Relaxed surfaces of Zn24S23 (Pm)

Miller indices refer to the conventional cell with roughly a = 3.7 Å, b = 11.1 Å, c = 20.9 Å, beta = 90.7°. A slab's termination, or an adsorbate's site, needn't be the most stable one. Unless it was free, the lattice is the bulk crystal's, which may come from another functional.

A (010) slab (23 S and 24 Zn atoms), relaxed in LDA with the first 16 atoms held:
47
Lattice="3.7443 0 0 0.2441 20.8737 0 0 0 23.5813" pbc="T T F"
S 1.937 3.939 10.62
Zn 0.065 5.268 10.649
S 1.942 14.646 10.639
Zn 3.813 15.979 10.602
S 2.076 19.699 10.577
Zn 3.714 0.113 10.656
S 1.941 9.291 10.706
Zn 3.813 10.619 10.71
S 3.743 1.398 12.534
Zn 1.877 2.695 12.534
S 3.814 6.577 12.534
Zn 1.942 7.911 12.534
S 3.81 12.006 12.534
Zn 1.937 13.346 12.534
S 3.892 17.19 12.534
Zn 2.025 18.481 12.534
S 1.892 3.994 6.734
S 1.956 14.367 6.741
S 1.936 9.212 6.814
Zn 3.765 5.029 7.325
Zn 3.828 15.421 7.28
Zn 3.808 10.265 7.374
Zn 1.221 20.497 7.588
Zn 2.011 18.519 8.53
Zn 1.861 2.74 8.637
S 3.854 17.195 8.647
S 3.744 1.394 8.702
S 3.797 6.684 8.835
Zn 1.927 8.017 8.76
S 3.82 11.955 8.844
Zn 1.949 13.281 8.757
S 1.896 4.04 14.399
S 1.943 9.323 14.357
Zn 3.817 10.664 14.439
S 1.994 14.61 14.427
S 2.067 19.767 14.423
Zn 3.701 0.203 14.522
Zn 3.772 5.361 14.506
Zn 3.871 15.93 14.494
Zn 1.914 7.649 15.845
Zn 1.855 2.395 15.913
Zn 1.97 12.884 15.861
Zn 2.028 18.107 15.919
S 3.786 6.599 16.418
S 3.842 11.826 16.407
S 3.727 1.355 16.488
S 3.9 17.061 16.476

A (010) slab (23 S and 24 Zn atoms), relaxed in LDA with the first 16 atoms held:
47
Lattice="3.7443 0 0 0.2441 20.8737 0 0 0 23.3274" pbc="T T F"
Zn 1.888 18.667 10.323
S 0.098 1.244 10.539
Zn 1.958 2.593 10.618
S 3.766 17.321 10.588
S 3.812 6.654 10.699
Zn 1.94 7.973 10.703
S 3.815 11.93 10.703
Zn 1.943 13.246 10.701
S 2.076 19.699 12.444
Zn 3.714 0.113 12.523
S 1.937 3.939 12.487
Zn 0.065 5.268 12.515
S 1.942 14.646 12.505
Zn 3.813 15.979 12.469
S 1.941 9.291 12.573
Zn 3.813 10.619 12.576
S 0.135 6.555 6.834
S 3.792 11.853 6.822
S 0.45 0.946 7.008
S 3.656 17.543 6.999
Zn 2.007 7.611 7.393
Zn 1.92 12.913 7.379
Zn 2.324 2.071 7.534
Zn 1.792 18.491 7.812
Zn 3.752 15.991 8.687
S 2.056 3.954 8.761
Zn 0.162 5.325 8.755
S 1.95 9.319 8.843
Zn 3.819 10.65 8.756
S 1.887 14.638 8.803
Zn 1.028 20.578 8.916
S 3.737 1.447 14.378
S 3.8 6.639 14.374
S 3.828 12.003 14.397
Zn 1.958 13.348 14.447
S 3.9 17.192 14.395
Zn 2.034 18.501 14.432
Zn 1.87 2.751 14.486
Zn 1.93 7.976 14.487
Zn 3.812 10.284 15.84
Zn 3.762 4.979 15.872
Zn 3.866 15.521 15.879
Zn 3.936 20.663 15.876
S 1.889 3.931 16.434
S 1.94 9.22 16.397
S 1.994 14.469 16.435
S 2.064 19.623 16.427

A (100) slab (69 S and 72 Zn atoms), relaxed in LDA with the first 47 atoms held:
141
Lattice="11.1281 0 0 0 20.8751 0 0 0 23.5367" pbc="T T F"
S 1.752 3.468 10.714
S 9.376 3.468 10.714
S 5.564 3.597 10.842
Zn 3.632 4.808 10.777
Zn 7.496 4.808 10.777
Zn 0 4.919 10.778
S 5.564 8.782 10.82
S 1.866 8.858 10.826
S 9.262 8.858 10.826
Zn 0 10.177 10.84
Zn 3.74 10.169 10.839
Zn 7.388 10.169 10.839
S 1.862 14.133 10.885
S 9.266 14.133 10.885
S 5.564 14.21 10.888
Zn 0 15.456 10.91
Zn 3.679 15.519 10.898
Zn 7.449 15.519 10.898
S 5.564 19.39 10.878
Zn 3.686 20.675 10.864
Zn 7.442 20.675 10.864
S 1.702 19.543 10.978
S 9.426 19.543 10.978
Zn 0 0.168 11.668
Zn 1.487 2.1 12.564
Zn 9.641 2.1 12.564
S 3.607 1.066 12.74
S 7.521 1.066 12.74
Zn 5.564 2.284 12.703
S 3.669 6.12 12.666
S 7.459 6.12 12.666
S 0 6.204 12.662
Zn 5.564 7.42 12.676
Zn 1.865 7.52 12.683
Zn 9.264 7.52 12.683
S 0 11.473 12.727
S 3.736 11.474 12.727
S 7.392 11.474 12.727
Zn 1.867 12.792 12.742
Zn 9.262 12.792 12.742
Zn 5.564 12.855 12.744
Zn 5.564 18.071 12.74
S 0 16.748 12.797
S 3.65 16.826 12.786
S 7.478 16.826 12.786
Zn 1.781 18.172 12.823
Zn 9.347 18.172 12.823
S 1.805 3.43 6.896
S 9.323 3.43 6.896
S 5.564 3.474 6.906
S 1.863 8.816 6.944
S 9.265 8.816 6.944
S 5.564 19.281 6.945
S 5.564 8.768 6.968
S 1.865 14.106 6.997
S 9.263 14.106 6.997
S 5.564 14.197 7.043
S 1.638 19.63 7.193
S 9.49 19.63 7.193
Zn 3.668 4.461 7.489
Zn 7.46 4.461 7.489
Zn 0 4.575 7.453
Zn 0 9.865 7.522
Zn 3.724 9.859 7.537
Zn 7.404 9.859 7.537
Zn 3.709 20.333 7.546
Zn 7.419 20.333 7.546
Zn 0 15.153 7.57
Zn 3.679 15.222 7.608
Zn 7.449 15.222 7.608
Zn 0 0.153 8.044
Zn 1.439 2.122 8.775
Zn 9.689 2.122 8.775
Zn 5.564 2.352 8.889
S 3.682 6.186 8.938
S 7.446 6.186 8.938
S 0 6.264 8.924
Zn 5.564 7.5 8.867
Zn 1.867 7.587 8.865
Zn 9.261 7.587 8.865
Zn 1.863 12.882 8.92
Zn 5.564 12.93 8.933
Zn 9.265 12.882 8.92
Zn 5.564 18.146 8.921
S 3.617 1.134 9.02
S 7.511 1.134 9.02
S 0 11.548 9
S 3.729 11.553 9.005
S 7.399 11.553 9.005
Zn 1.749 18.28 8.99
Zn 9.379 18.28 8.99
S 0 16.813 9.071
S 3.635 16.917 9.071
S 7.493 16.917 9.071
S 1.763 3.508 14.416
S 9.365 3.508 14.416
S 5.564 8.778 14.545
S 5.564 3.571 14.59
Zn 3.655 4.833 14.593
Zn 7.473 4.833 14.593
Zn 0 4.946 14.603
S 1.861 8.845 14.558
S 9.267 8.845 14.558
Zn 3.735 10.163 14.648
Zn 7.393 10.163 14.648
S 1.862 14.125 14.617
S 9.266 14.125 14.617
S 5.564 14.177 14.615
S 5.564 19.4 14.62
Zn 0 10.18 14.657
Zn 0 15.452 14.721
Zn 3.693 15.5 14.696
Zn 7.436 15.5 14.696
S 1.764 19.468 14.735
S 9.364 19.468 14.735
Zn 3.703 20.713 14.688
Zn 7.425 20.713 14.688
Zn 0 0.015 15.19
Zn 1.674 1.767 15.812
Zn 9.454 1.767 15.812
Zn 1.859 7.14 16
Zn 5.564 7.057 15.984
Zn 9.27 7.14 16
Zn 5.564 12.446 16.037
Zn 5.564 1.959 16.143
Zn 1.861 12.41 16.057
Zn 9.267 12.41 16.057
Zn 1.84 17.705 16.131
Zn 5.564 17.729 16.1
Zn 9.288 17.705 16.131
S 3.684 6.015 16.547
S 7.444 6.015 16.547
S 0 6.077 16.572
S 0 11.349 16.619
S 3.725 11.348 16.601
S 7.403 11.348 16.601
S 3.604 0.973 16.676
S 7.524 0.973 16.676
S 0 16.617 16.693
S 3.709 16.663 16.667
S 7.419 16.663 16.667

A (10-1) slab (69 S and 72 Zn atoms), relaxed in LDA with the first 52 atoms held:
141
Lattice="11.1281 0 0 0 21.1651 0 0 0 24.7879" pbc="T T F"
S 0 12.321 10.432
S 3.736 12.323 10.432
S 7.392 12.323 10.432
Zn 3.686 0.503 10.663
Zn 7.442 0.503 10.663
S 5.564 20.405 10.904
S 1.702 20.574 10.976
S 9.426 20.574 10.976
Zn 5.564 8.324 11.099
Zn 1.865 8.423 11.088
Zn 9.264 8.423 11.088
S 3.669 7.042 11.319
S 7.459 7.042 11.319
S 0 7.125 11.3
Zn 0 1.008 11.39
Zn 0 16.54 11.631
Zn 3.679 16.6 11.609
Zn 7.449 16.6 11.609
S 1.862 15.233 11.841
S 9.266 15.233 11.841
S 5.564 15.309 11.831
Zn 1.487 3.068 11.93
Zn 9.641 3.068 11.93
Zn 5.564 3.274 12.034
S 3.607 2.081 12.286
S 7.521 2.081 12.286
Zn 0 11.332 12.497
Zn 3.74 11.323 12.497
Zn 7.388 11.323 12.497
S 1.866 10.031 12.716
S 5.564 9.955 12.724
S 9.262 10.031 12.716
Zn 5.564 19.437 12.97
Zn 1.781 19.551 13.034
Zn 9.347 19.551 13.034
S 3.65 18.22 13.236
S 7.478 18.22 13.236
S 0 18.145 13.261
Zn 3.632 6.036 13.384
Zn 7.496 6.036 13.384
Zn 0 6.145 13.366
S 1.752 4.706 13.559
S 9.376 4.706 13.559
S 5.564 4.856 13.662
Zn 1.867 14.242 13.906
Zn 9.262 14.242 13.906
Zn 5.564 14.304 13.897
S 0 12.941 14.125
S 3.736 12.942 14.124
S 7.392 12.942 14.124
Zn 3.686 1.122 14.355
Zn 7.442 1.122 14.355
S 5.564 19.538 7.036
S 1.64 19.933 7.239
S 9.488 19.933 7.239
S 0 6.272 7.443
S 3.689 6.218 7.464
S 7.439 6.218 7.464
Zn 3.714 20.646 7.451
Zn 7.414 20.646 7.451
Zn 5.564 7.301 7.836
Zn 1.857 7.376 7.811
Zn 9.271 7.376 7.811
Zn 0 0.164 7.948
S 1.865 14.477 8.012
S 9.263 14.477 8.012
S 5.564 14.577 8.034
Zn 0 15.614 8.392
Zn 3.679 15.689 8.412
Zn 7.449 15.689 8.412
S 3.587 1.462 8.489
S 7.541 1.462 8.489
Zn 5.564 2.456 8.808
Zn 1.331 2.118 8.866
Zn 9.797 2.118 8.866
S 5.564 9.296 8.891
S 1.864 9.36 8.861
S 9.264 9.36 8.861
Zn 0 10.507 9.246
Zn 5.564 18.813 9.239
Zn 3.731 10.497 9.261
Zn 7.397 10.497 9.261
Zn 1.757 18.94 9.304
Zn 9.372 18.94 9.304
S 3.639 17.626 9.529
S 7.489 17.626 9.529
Zn 0 5.538 9.646
S 0 17.523 9.551
Zn 3.627 5.461 9.651
Zn 7.501 5.461 9.651
S 1.767 4.107 9.849
S 9.361 4.107 9.849
S 5.564 4.3 9.971
Zn 1.866 13.675 10.16
Zn 5.564 13.73 10.161
Zn 9.262 13.675 10.16
S 5.564 21.038 14.525
S 1.672 0.073 14.573
S 9.456 0.073 14.573
S 3.673 7.7 14.935
S 7.456 7.7 14.935
S 0 7.788 14.911
Zn 5.564 9.02 14.926
Zn 1.872 9.119 14.92
Zn 9.256 9.119 14.92
Zn 0 1.832 15.161
Zn 0 17.214 15.432
Zn 3.686 17.25 15.398
Zn 7.442 17.25 15.398
S 1.857 15.898 15.489
S 9.271 15.898 15.489
S 5.564 15.956 15.476
Zn 1.747 3.702 15.737
Zn 9.381 3.702 15.737
Zn 5.564 3.791 15.897
S 3.662 2.544 16.062
S 7.466 2.544 16.062
Zn 3.728 11.839 16.311
Zn 7.4 11.839 16.311
Zn 0 11.857 16.317
Zn 5.564 19.707 16.328
Zn 1.828 19.774 16.271
Zn 9.3 19.774 16.271
S 1.859 10.608 16.528
S 5.564 10.552 16.507
S 9.27 10.608 16.528
Zn 0 6.339 16.616
Zn 3.685 6.251 16.676
Zn 7.443 6.251 16.676
S 3.673 18.819 17.041
S 7.455 18.819 17.041
S 0 18.794 17.061
Zn 1.859 14.411 17.202
Zn 5.564 14.446 17.172
Zn 9.269 14.411 17.202
S 1.794 5.307 17.353
S 9.334 5.307 17.353
S 5.564 5.444 17.489
S 0 13.509 17.929
S 3.726 13.507 17.905
S 7.402 13.507 17.905

A (031) slab (69 S and 72 Zn atoms), relaxed in LDA with the first 53 atoms held:
141
Lattice="3.7443 0 0 0.7322 63.6022 0 0 0 24.7912" pbc="T T F"
S 3.812 8.172 10.496
S 4.056 29.376 10.511
S 4.302 50.5 10.517
Zn 4.057 38.867 10.622
Zn 3.813 17.571 10.717
Zn 4.301 60.095 10.774
S 1.938 16.284 10.946
S 2.186 37.561 10.891
S 2.431 58.776 10.971
Zn 2.202 25.364 11.141
Zn 2.365 46.677 11.196
Zn 1.958 4.189 11.287
S 0.342 24.021 11.3
S 4.231 45.401 11.423
S 0.098 2.873 11.6
Zn 3.814 12.393 11.637
Zn 4.301 54.798 11.606
Zn 1.888 20.586 11.692
Zn 4.057 33.608 11.666
S 2.429 53.492 11.842
S 1.941 11.096 11.868
S 2.185 32.3 11.894
Zn 2.269 41.668 12.086
S 3.766 19.307 12.188
S 4.136 40.397 12.312
S 4.254 61.744 12.391
Zn 2.376 63.116 12.416
Zn 4.053 28.329 12.542
Zn 3.821 7.195 12.561
Zn 4.297 49.541 12.602
S 2.181 27.016 12.746
S 1.95 5.902 12.791
S 2.425 48.237 12.863
Zn 1.943 15.315 13.012
Zn 2.181 36.612 12.985
Zn 2.431 57.713 12.993
S 3.815 14.019 13.244
S 4.054 35.293 13.219
S 4.303 56.417 13.221
Zn 0.77 1.686 13.54
Zn 3.958 23.255 13.451
Zn 4.202 44.464 13.497
S 2.076 21.973 13.599
S 2.32 43.209 13.8
Zn 1.94 10.124 13.936
Zn 2.186 31.261 13.936
Zn 2.428 52.521 13.913
S 4.3 51.223 14.148
S 3.812 8.824 14.163
S 4.058 29.948 14.169
Zn 3.813 18.316 14.274
Zn 4.057 39.543 14.426
Zn 4.301 60.621 14.369
S 2.225 36.566 7.087
S 2.48 57.836 7.116
S 1.828 15.745 7.204
Zn 4.098 37.66 7.406
S 4.207 44.527 7.474
Zn 4.353 58.929 7.468
S 3.747 2.109 7.575
Zn 3.698 16.844 7.614
S 0.663 23.066 7.829
Zn 2.335 45.633 7.821
Zn 1.875 3.202 7.931
S 1.924 10.312 8.059
S 2.191 31.513 8.07
S 2.435 52.714 8.09
Zn 2.541 24.217 8.184
Zn 3.797 11.455 8.427
Zn 4.063 32.654 8.437
S 4.104 39.705 8.376
Zn 4.307 53.864 8.457
S 4.369 60.919 8.514
S 3.675 18.855 8.646
Zn 2.231 40.838 8.75
S 2.319 26.354 8.923
S 2.361 47.572 8.938
Zn 2.497 62.047 8.914
S 1.92 5.145 9.054
Zn 1.899 14.694 9.259
Zn 1.806 19.987 9.305
Zn 2.204 35.871 9.311
Zn 4.233 48.712 9.305
Zn 2.444 57.131 9.327
Zn 3.794 6.297 9.394
Zn 0.438 27.515 9.364
S 3.776 13.401 9.528
S 4.315 55.824 9.546
S 4.074 34.586 9.566
Zn 4.184 43.918 9.705
Zn 3.738 1.484 9.807
Zn 1.007 22.24 9.981
S 2.305 42.626 9.982
S 1.854 0.219 10.138
Zn 1.94 9.513 10.204
Zn 2.179 30.729 10.223
Zn 2.434 51.867 10.221
S 1.945 17.015 14.465
S 2.188 38.215 14.557
S 2.432 59.331 14.57
S 0.123 3.443 14.918
Zn 1.976 4.853 14.918
S 3.981 24.906 14.987
Zn 2.114 26.213 15.012
Zn 2.379 47.373 15.104
S 4.261 46.029 15.159
Zn 3.821 13.088 15.426
Zn 4.053 34.298 15.372
Zn 4.297 55.482 15.394
S 1.95 11.778 15.532
S 2.18 32.984 15.456
S 2.424 54.186 15.481
Zn 2.033 20.908 15.866
S 3.902 19.682 16.014
Zn 2.215 42.176 16.046
S 4.372 62.026 16.132
S 4.07 40.92 16.177
Zn 0.111 7.625 16.307
Zn 1.944 15.66 16.263
Zn 2.192 36.798 16.303
Zn 2.425 57.952 16.342
Zn 4.021 28.949 16.405
Zn 4.283 50.19 16.374
Zn 2.502 63.156 16.437
S 1.986 6.368 16.52
S 2.147 27.719 16.606
Zn 1.477 44.361 16.56
S 2.409 48.967 16.614
Zn 3.937 23.466 16.729
Zn 3.747 2.21 16.778
S 3.816 14.73 17.001
S 4.063 35.855 17.029
S 4.298 57.023 17.071
Zn 1.972 10.222 17.193
Zn 2.159 31.546 17.213
Zn 2.414 52.746 17.235
S 2.065 22.57 17.445
S 1.874 1.414 17.663
S 3.845 9.304 17.892
S 4.031 30.664 17.945
S 4.286 51.868 17.964

A (010) slab (46 S and 48 Zn atoms), relaxed in LDA:
94
Lattice="3.7443 0 0 0.4881 41.7474 0 0 0 25.0681" pbc="T T F"
S 2.126 24.852 6.591
S 2.169 30.169 6.562
S 2.201 35.456 6.613
Zn 3.998 25.855 7.169
Zn 4.041 31.192 7.153
Zn 4.073 36.466 7.221
Zn 1.472 41.416 7.607
Zn 2.107 23.478 8.443
S 3.978 22.217 8.509
Zn 2.153 28.904 8.467
Zn 2.193 34.197 8.527
S 4.022 27.609 8.605
S 4.063 32.892 8.628
S 3.738 1.575 8.74
S 3.902 17.026 8.673
S 4.09 38.166 8.693
Zn 2.238 39.463 8.713
S 3.792 6.678 8.787
S 3.841 11.834 8.776
Zn 2.03 18.105 9.21
Zn 1.969 12.883 9.346
Zn 1.849 2.635 9.383
Zn 1.92 7.726 9.38
Zn 3.945 21.15 10.434
S 2.129 24.956 10.382
S 2.176 30.234 10.405
Zn 4.004 26.258 10.477
Zn 4.051 31.546 10.512
S 2.21 35.492 10.466
Zn 3.876 15.885 10.631
Zn 4.083 36.805 10.607
Zn 3.817 10.686 10.743
S 2.068 19.807 10.656
S 2.322 40.708 10.668
Zn 3.709 0.276 10.773
Zn 3.779 5.548 10.762
S 1.999 14.571 10.817
S 1.904 4.208 10.9
S 1.942 9.37 10.891
Zn 2.103 23.727 12.255
S 4.031 27.615 12.347
Zn 2.161 28.934 12.269
Zn 2.204 34.168 12.336
S 3.972 22.412 12.421
S 4.074 32.847 12.389
Zn 2.034 18.512 12.516
S 4.145 38.06 12.499
S 3.728 1.538 12.647
S 3.901 17.187 12.569
Zn 2.278 39.385 12.552
S 3.787 6.741 12.721
S 3.83 11.973 12.679
Zn 1.96 13.295 12.732
Zn 1.859 2.853 12.813
Zn 1.917 8.061 12.799
S 2.148 25.082 14.168
S 2.186 30.244 14.177
Zn 3.953 21.149 14.296
Zn 4.023 26.422 14.306
Zn 4.061 31.56 14.325
S 2.243 35.445 14.251
S 2.078 19.834 14.4
Zn 4.12 36.759 14.437
S 2.312 40.681 14.412
Zn 3.839 15.931 14.462
Zn 3.701 0.276 14.634
Zn 3.76 5.384 14.591
Zn 3.806 10.672 14.556
S 1.966 14.618 14.602
S 1.885 4.082 14.686
S 1.932 9.36 14.664
Zn 2.093 23.508 15.685
Zn 2.164 28.599 15.688
Zn 2.213 33.757 15.722
Zn 2.274 38.979 15.858
S 3.982 22.449 16.328
S 4.036 27.552 16.281
S 4.085 32.708 16.292
S 3.819 12.018 16.44
S 3.846 17.292 16.375
Zn 1.994 18.589 16.355
S 4.146 37.899 16.395
S 3.778 6.735 16.463
Zn 1.949 13.324 16.541
S 3.734 1.343 16.56
Zn 1.863 2.604 16.625
Zn 1.909 8.03 16.601
Zn 1.228 20.542 17.461
Zn 3.829 15.592 17.847
Zn 3.754 4.981 17.899
Zn 3.797 10.319 17.916
S 1.882 3.979 18.478
S 1.925 9.295 18.506
S 1.956 14.582 18.455
